Relaxed structures: P63/mmc V2GaC(0001) on P63/mmc Mg(10-10)

13 cells of V2GaC(0001) on 6 of Mg(10-10), with [2-750] along [0001]; the film is strained by +3.7% and −0.2% in the plane and −1.3% along its normal. The learned potential PET-MAD placed the film on the substrate, for up to three pairs of terminations. DFT then relaxed up to 6 Å on each side of the interface, with the rest of the substrate held and the rest of the film rigid, and the same atoms of each slab alone.

The interface (26 C, 26 Ga, 60 Mg and 52 V atoms), relaxed in r2SCAN+rVV10:
164
Lattice="0 10.473 0 -9.4253 -5.2365 0 0 0 38.4" pbc="T T F"
Mg -6.287 -1.312 7.091
Mg -3.146 -1.312 7.091
Mg -6.287 3.925 7.091
Mg -3.146 3.925 7.091
Mg -0.004 3.925 7.091
Mg -0.004 9.161 7.091
Mg -7.858 -3.93 7.855
Mg -7.858 1.307 7.855
Mg -4.717 1.307 7.855
Mg -1.575 1.307 7.855
Mg -4.717 6.543 7.855
Mg -1.575 6.543 7.855
Mg -7.857 -1.31 9.782
Mg -4.716 -1.31 9.782
Mg -7.857 3.926 9.782
Mg -4.716 3.926 9.782
Mg -1.574 3.926 9.782
Mg -1.574 9.163 9.782
Mg -6.285 1.31 10.633
Mg -3.144 1.31 10.633
Mg -0.002 1.31 10.633
Mg -6.285 6.546 10.633
Mg -3.144 6.546 10.633
Mg -0.002 6.546 10.633
Mg -6.284 -1.309 12.487
Mg -3.142 -1.309 12.487
Mg -6.284 3.927 12.487
Mg -3.142 3.927 12.487
Mg 0 3.927 12.487
Mg 0 9.164 12.487
Mg -7.854 -3.927 13.394
Mg -7.854 1.309 13.394
Mg -4.713 1.309 13.394
Mg -1.571 1.309 13.394
Mg -4.713 6.546 13.394
Mg -1.571 6.546 13.394
Mg -7.92 -1.28 15.342
Mg -4.759 -1.268 15.349
Mg -7.818 3.964 15.412
Mg -4.685 3.951 15.394
Mg -1.585 3.958 15.401
Mg -1.557 9.232 15.383
Mg -3.101 6.635 15.94
Mg -9.404 -3.92 16.015
Mg -6.337 1.323 15.996
Mg -3.173 1.321 16.03
Mg -6.239 6.574 15.96
Mg -0.012 6.609 15.956
Mg -6.583 -1.813 18.188
Mg -3.269 -1.598 18.255
Mg -0.132 3.25 18.367
Mg -9.357 3.406 18.363
Mg -6.101 3.416 18.351
Mg -3.07 3.448 18.369
Mg -1.615 0.713 18.529
Mg -8.024 0.756 18.527
Mg -4.891 0.84 18.539
Mg -7.674 5.778 18.457
Mg -4.485 6.224 18.47
Mg -1.539 6.157 18.514
V -4.477 2.958 20.835
V -7.42 3.807 20.841
V -8.171 -3.787 20.909
V -5.836 -1.845 20.859
V -8.779 -1.013 20.85
V -3.679 0.133 20.86
V -6.595 0.987 20.873
V -1.583 2.22 20.854
V -2.315 4.938 20.854
V -5.278 5.724 20.922
V -0.104 7.004 20.868
V -3.01 7.744 20.85
V -0.865 9.814 20.86
C -7.56 -2.206 21.887
C -2.518 -1.083 21.899
C -5.388 -0.23 21.892
C -8.302 0.587 21.907
C -0.394 0.979 21.899
C -3.25 1.776 21.888
C -6.163 2.604 21.89
C -9.068 3.388 21.912
C -1.053 3.807 21.896
C -3.996 4.574 21.901
C -6.961 5.419 21.915
C -1.796 6.579 21.896
C -4.699 7.378 21.888
V -6.397 -3.442 22.996
V -9.283 -2.63 22.997
V -4.203 -1.456 22.994
V -7.093 -0.619 22.993
V -2.04 0.574 22.997
V -4.928 1.386 22.991
V -7.838 2.199 22.995
V -2.768 3.397 22.997
V -5.688 4.203 23.002
V -8.588 5.012 23.005
V -0.583 5.41 22.994
V -3.494 6.202 22.993
V -1.319 8.216 22.998
Ga -8.069 -3.841 25.07
Ga -5.891 -1.827 25.068
Ga -8.783 -1.019 25.067
Ga -3.724 0.182 25.065
Ga -6.615 1 25.067
Ga -1.539 2.196 25.065
Ga -4.445 3.009 25.064
Ga -7.356 3.818 25.072
Ga -2.261 5.017 25.067
Ga -5.171 5.828 25.068
Ga -0.089 7.031 25.069
Ga -2.996 7.829 25.069
Ga -0.834 9.845 25.071
V -6.393 -3.456 27.128
V -9.293 -2.65 27.128
V -4.218 -1.442 27.128
V -7.118 -0.636 27.128
V -2.043 0.572 27.128
V -4.943 1.378 27.128
V -7.843 2.183 27.128
V -2.768 3.392 27.128
V -5.668 4.197 27.128
V -8.568 5.003 27.128
V -0.593 5.406 27.128
V -3.493 6.212 27.128
V -1.318 8.226 27.128
C -7.605 -2.251 28.207
C -2.53 -1.043 28.207
C -5.43 -0.237 28.207
C -8.33 0.568 28.207
C -0.355 0.971 28.207
C -3.255 1.777 28.207
C -6.155 2.582 28.207
C -9.055 3.388 28.207
C -1.08 3.791 28.207
C -3.98 4.596 28.207
C -6.88 5.402 28.207
C -1.805 6.61 28.207
C -4.705 7.416 28.207
V -8.09 -3.868 29.284
V -5.915 -1.854 29.284
V -8.815 -1.048 29.284
V -3.74 0.16 29.284
V -6.64 0.966 29.284
V -1.565 2.174 29.284
V -4.465 2.98 29.284
V -7.365 3.785 29.284
V -2.29 4.994 29.284
V -5.19 5.799 29.284
V -0.115 7.008 29.284
V -3.015 7.813 29.284
V -0.84 9.827 29.284
Ga -6.398 -3.469 31.342
Ga -9.298 -2.663 31.342
Ga -4.223 -1.455 31.342
Ga -7.123 -0.649 31.342
Ga -2.048 0.559 31.342
Ga -4.948 1.365 31.342
Ga -7.848 2.17 31.342
Ga -2.773 3.379 31.342
Ga -5.673 4.184 31.342
Ga -8.573 4.99 31.342
Ga -0.598 5.393 31.342
Ga -3.498 6.198 31.342
Ga -1.323 8.212 31.342

The strained slab of P63/mmc V2GaC(0001) alone (26 C, 26 Ga and 52 V atoms), relaxed in r2SCAN+rVV10:
104
Lattice="0 10.473 0 -9.4253 -5.2365 0 0 0 24" pbc="T T F"
V -8.09 -3.87 6.775
V -5.915 -1.856 6.775
V -8.815 -1.05 6.775
V -3.74 0.158 6.775
V -6.64 0.964 6.775
V -1.565 2.172 6.775
V -4.465 2.978 6.775
V -7.365 3.783 6.775
V -2.29 4.992 6.775
V -5.19 5.797 6.775
V -0.115 7.006 6.775
V -3.015 7.811 6.775
V -0.84 9.825 6.775
C -7.598 -2.247 7.775
C -2.523 -1.038 7.775
C -5.423 -0.233 7.775
C -8.323 0.573 7.775
C -0.348 0.976 7.775
C -3.248 1.781 7.775
C -6.148 2.587 7.775
C -9.048 3.393 7.775
C -1.073 3.795 7.775
C -3.973 4.601 7.775
C -6.873 5.407 7.775
C -1.798 6.615 7.775
C -4.698 7.421 7.775
V -6.385 -3.446 8.888
V -9.285 -2.64 8.888
V -4.21 -1.432 8.888
V -7.11 -0.626 8.888
V -2.035 0.582 8.888
V -4.935 1.388 8.888
V -7.835 2.193 8.888
V -2.76 3.402 8.888
V -5.66 4.207 8.888
V -8.56 5.013 8.888
V -0.585 5.416 8.888
V -3.485 6.221 8.888
V -1.31 8.235 8.888
Ga -8.065 -3.84 10.962
Ga -5.89 -1.826 10.962
Ga -8.79 -1.02 10.962
Ga -3.715 0.188 10.962
Ga -6.615 0.994 10.962
Ga -1.54 2.202 10.962
Ga -4.44 3.008 10.962
Ga -7.34 3.813 10.962
Ga -2.265 5.022 10.962
Ga -5.165 5.827 10.962
Ga -0.09 7.036 10.962
Ga -2.99 7.841 10.962
Ga -0.815 9.855 10.962
V -6.389 -3.455 13.018
V -9.289 -2.649 13.018
V -4.214 -1.441 13.018
V -7.114 -0.635 13.018
V -2.039 0.573 13.018
V -4.939 1.379 13.018
V -7.839 2.185 13.018
V -2.764 3.393 13.018
V -5.664 4.199 13.018
V -8.564 5.004 13.018
V -0.589 5.407 13.018
V -3.489 6.213 13.018
V -1.314 8.227 13.018
C -7.601 -2.25 14.097
C -2.526 -1.042 14.097
C -5.426 -0.236 14.097
C -8.326 0.569 14.097
C -0.351 0.972 14.097
C -3.251 1.778 14.097
C -6.151 2.583 14.097
C -9.051 3.389 14.097
C -1.076 3.792 14.097
C -3.976 4.597 14.097
C -6.876 5.403 14.097
C -1.801 6.612 14.097
C -4.701 7.417 14.097
V -8.086 -3.867 15.173
V -5.911 -1.853 15.173
V -8.812 -1.047 15.173
V -3.736 0.161 15.173
V -6.636 0.967 15.173
V -1.561 2.175 15.173
V -4.461 2.981 15.173
V -7.361 3.786 15.173
V -2.286 4.995 15.173
V -5.186 5.8 15.173
V -0.111 7.009 15.173
V -3.011 7.815 15.173
V -0.836 9.829 15.173
Ga -6.394 -3.468 17.231
Ga -9.294 -2.662 17.231
Ga -4.219 -1.454 17.231
Ga -7.119 -0.648 17.231
Ga -2.044 0.56 17.231
Ga -4.944 1.366 17.231
Ga -7.844 2.171 17.231
Ga -2.769 3.38 17.231
Ga -5.669 4.185 17.231
Ga -8.569 4.991 17.231
Ga -0.594 5.394 17.231
Ga -3.494 6.199 17.231
Ga -1.319 8.213 17.231

The interface (26 C, 26 Ga, 60 Mg and 52 V atoms), relaxed in r2SCAN+rVV10:
164
Lattice="0 10.473 0 -9.4253 -5.2365 0 0 0 38.4" pbc="T T F"
Mg -6.287 -1.312 7.136
Mg -3.146 -1.312 7.136
Mg -6.287 3.925 7.136
Mg -3.146 3.925 7.136
Mg -0.004 3.925 7.136
Mg -0.004 9.161 7.136
Mg -7.858 -3.93 7.899
Mg -7.858 1.307 7.899
Mg -4.717 1.307 7.899
Mg -1.575 1.307 7.899
Mg -4.717 6.543 7.899
Mg -1.575 6.543 7.899
Mg -7.857 -1.31 9.826
Mg -4.716 -1.31 9.826
Mg -7.857 3.926 9.826
Mg -4.716 3.926 9.826
Mg -1.574 3.926 9.826
Mg -1.574 9.163 9.826
Mg -6.285 1.31 10.678
Mg -3.144 1.31 10.678
Mg -0.002 1.31 10.678
Mg -6.285 6.546 10.678
Mg -3.144 6.546 10.678
Mg -0.002 6.546 10.678
Mg -6.284 -1.309 12.532
Mg -3.142 -1.309 12.532
Mg -6.284 3.927 12.532
Mg -3.142 3.927 12.532
Mg 0 3.927 12.532
Mg 0 9.164 12.532
Mg -7.854 -3.927 13.439
Mg -7.854 1.309 13.439
Mg -4.713 1.309 13.439
Mg -1.571 1.309 13.439
Mg -4.713 6.546 13.439
Mg -1.571 6.546 13.439
Mg -7.843 -1.32 15.283
Mg -1.603 3.916 15.324
Mg -4.708 -1.281 15.352
Mg -7.85 3.913 15.378
Mg -4.723 3.904 15.404
Mg -1.575 9.198 15.376
Mg -9.374 -3.932 16.091
Mg -6.342 1.298 16.123
Mg -3.144 1.305 16.142
Mg -6.249 6.55 16.083
Mg -0.044 6.535 16.079
Mg -3.155 6.574 16.075
Mg -9.409 -1.36 17.954
Mg -6.315 -1.196 18.142
Mg -0.012 9.161 18.248
Mg -3.163 -1.316 18.295
Mg -3.121 3.7 18.299
Mg -6.297 3.934 18.336
Mg -1.696 6.338 18.643
Mg -7.644 -3.802 18.685
Mg -1.411 1.193 18.663
Mg -4.832 1.297 18.698
Mg -8.098 1.377 18.703
Mg -4.646 6.504 18.681
Ga -6.486 -2.113 20.81
Ga -9.353 -1.126 20.754
Ga -4.239 -0.144 20.85
Ga -5.056 2.951 20.845
Ga -7.948 3.608 20.782
Ga -2.878 4.936 20.83
Ga -1.449 9.658 20.775
Ga -8.948 -4.04 20.924
Ga -6.963 0.627 20.904
Ga -2.311 2.165 20.898
Ga -5.949 5.591 20.869
Ga -0.568 6.941 20.928
Ga -3.511 7.693 20.861
V -7.014 -3.634 22.938
V -4.82 -1.624 22.936
V -7.714 -0.829 22.933
V -2.634 0.399 22.944
V -5.511 1.206 22.949
V -8.412 2.002 22.941
V -3.378 3.244 22.942
V -6.285 4.013 22.93
V -9.179 4.806 22.937
V -1.191 5.234 22.929
V -4.11 6.042 22.925
V -1.909 8.063 22.945
V -0.48 2.436 22.95
C -8.218 -2.431 24.02
C -3.135 -1.218 24.014
C -6.028 -0.417 24.011
C -8.925 0.388 24.004
C -0.954 0.798 24.011
C -3.84 1.608 24.019
C -6.74 2.397 24.021
C -1.693 3.63 24.022
C -4.598 4.432 24.015
C -7.495 5.22 24.011
C -2.412 6.438 23.999
C -5.323 7.236 24.007
C -0.223 8.434 24.018
V -8.704 -4.05 25.104
V -6.525 -2.035 25.103
V -9.421 -1.22 25.106
V -4.341 -0.017 25.106
V -7.239 0.784 25.103
V -2.172 2.002 25.105
V -5.067 2.807 25.106
V -7.967 3.602 25.106
V -2.901 4.829 25.103
V -5.806 5.623 25.101
V -0.718 6.825 25.099
V -3.626 7.633 25.099
V -1.442 9.649 25.108
Ga -7.019 -3.653 27.163
Ga -4.844 -1.639 27.163
Ga -7.744 -0.833 27.163
Ga -2.669 0.375 27.163
Ga -5.569 1.181 27.163
Ga -8.469 1.986 27.163
Ga -0.493 2.389 27.163
Ga -3.394 3.195 27.163
Ga -6.294 4 27.163
Ga -9.194 4.806 27.163
Ga -1.218 5.209 27.163
Ga -4.119 6.014 27.163
Ga -1.944 8.028 27.163
V -8.706 -4.052 29.248
V -6.531 -2.038 29.248
V -4.356 -0.024 29.248
V -7.256 0.781 29.248
V -2.181 1.99 29.248
V -5.081 2.796 29.248
V -7.981 3.601 29.248
V -0.006 4.004 29.248
V -2.906 4.809 29.248
V -5.806 5.615 29.248
V -0.731 6.824 29.248
V -3.631 7.629 29.248
V -1.456 9.643 29.248
C -8.22 -2.437 30.329
C -3.145 -1.228 30.329
C -6.045 -0.423 30.329
C -8.946 0.383 30.329
C -0.97 0.785 30.329
C -3.87 1.591 30.329
C -6.771 2.397 30.329
C -1.695 3.605 30.329
C -4.595 4.411 30.329
C -7.495 5.216 30.329
C -2.42 6.425 30.329
C -5.32 7.23 30.329
C -0.245 8.439 30.329
V -7.008 -3.64 31.335
V -4.833 -1.626 31.335
V -7.733 -0.821 31.335
V -2.658 0.388 31.335
V -5.558 1.193 31.335
V -8.458 1.999 31.335
V -0.483 2.402 31.335
V -3.383 3.207 31.335
V -6.283 4.013 31.335
V -9.183 4.818 31.335
V -1.208 5.221 31.335
V -4.108 6.027 31.335
V -1.933 8.041 31.335

The strained slab of P63/mmc V2GaC(0001) alone (26 C, 26 Ga and 52 V atoms), relaxed in r2SCAN+rVV10:
104
Lattice="0 10.473 0 -9.4253 -5.2365 0 0 0 24" pbc="T T F"
Ga -8.662 -4.016 6.762
Ga -6.483 -2.001 6.762
Ga -9.384 -1.194 6.762
Ga -4.307 0.014 6.764
Ga -7.209 0.819 6.762
Ga -2.136 2.026 6.763
Ga -5.032 2.833 6.763
Ga -7.931 3.638 6.762
Ga -2.863 4.849 6.763
Ga -5.763 5.655 6.762
Ga -0.686 6.86 6.762
Ga -3.585 7.667 6.764
Ga -1.411 9.682 6.762
V -6.984 -3.619 8.839
V -4.808 -1.605 8.839
V -7.708 -0.8 8.838
V -2.633 0.409 8.84
V -5.533 1.214 8.838
V -8.434 2.02 8.838
V -0.459 2.423 8.838
V -3.358 3.228 8.839
V -6.258 4.034 8.838
V -9.159 4.839 8.838
V -1.184 5.242 8.838
V -4.084 6.048 8.839
V -1.909 8.062 8.839
C -8.201 -2.417 9.922
C -3.126 -1.209 9.923
C -6.026 -0.403 9.922
C -8.926 0.402 9.922
C -0.95 0.805 9.922
C -3.851 1.611 9.923
C -6.751 2.417 9.922
C -1.676 3.625 9.922
C -4.575 4.431 9.923
C -7.476 5.236 9.922
C -2.401 6.444 9.922
C -5.301 7.25 9.922
C -0.226 8.458 9.922
V -8.689 -4.032 11.005
V -6.514 -2.018 11.005
V -9.414 -1.212 11.005
V -4.339 -0.004 11.006
V -7.239 0.802 11.005
V -2.164 2.011 11.006
V -5.064 2.816 11.006
V -7.964 3.622 11.005
V -2.889 4.83 11.006
V -5.789 5.636 11.006
V -0.714 6.844 11.005
V -3.614 7.65 11.006
V -1.439 9.664 11.006
Ga -7.007 -3.64 13.059
Ga -4.832 -1.627 13.059
Ga -7.732 -0.821 13.059
Ga -2.657 0.388 13.059
Ga -5.557 1.193 13.059
Ga -8.457 1.999 13.059
Ga -0.482 2.402 13.059
Ga -3.382 3.207 13.059
Ga -6.282 4.013 13.059
Ga -9.182 4.818 13.059
Ga -1.207 5.221 13.059
Ga -4.107 6.027 13.059
Ga -1.932 8.041 13.059
V -8.694 -4.04 15.144
V -6.519 -2.026 15.144
V -9.419 -1.22 15.144
V -4.344 -0.012 15.144
V -7.244 0.794 15.144
V -2.169 2.002 15.144
V -5.069 2.808 15.144
V -7.969 3.614 15.144
V -2.894 4.822 15.144
V -5.794 5.628 15.144
V -0.719 6.836 15.144
V -3.619 7.642 15.144
V -1.444 9.656 15.144
C -8.209 -2.424 16.225
C -3.134 -1.216 16.225
C -6.034 -0.41 16.225
C -8.934 0.395 16.225
C -0.959 0.798 16.225
C -3.859 1.604 16.225
C -6.759 2.409 16.225
C -1.684 3.618 16.225
C -4.584 4.423 16.225
C -7.484 5.229 16.225
C -2.409 6.437 16.225
C -5.309 7.243 16.225
C -0.234 8.451 16.225
V -6.997 -3.628 17.231
V -4.821 -1.614 17.231
V -7.721 -0.808 17.231
V -2.646 0.4 17.231
V -5.546 1.206 17.231
V -8.447 2.011 17.231
V -0.471 2.414 17.231
V -3.371 3.22 17.231
V -6.271 4.025 17.231
V -9.171 4.831 17.231
V -1.196 5.234 17.231
V -4.096 6.039 17.231
V -1.921 8.053 17.231
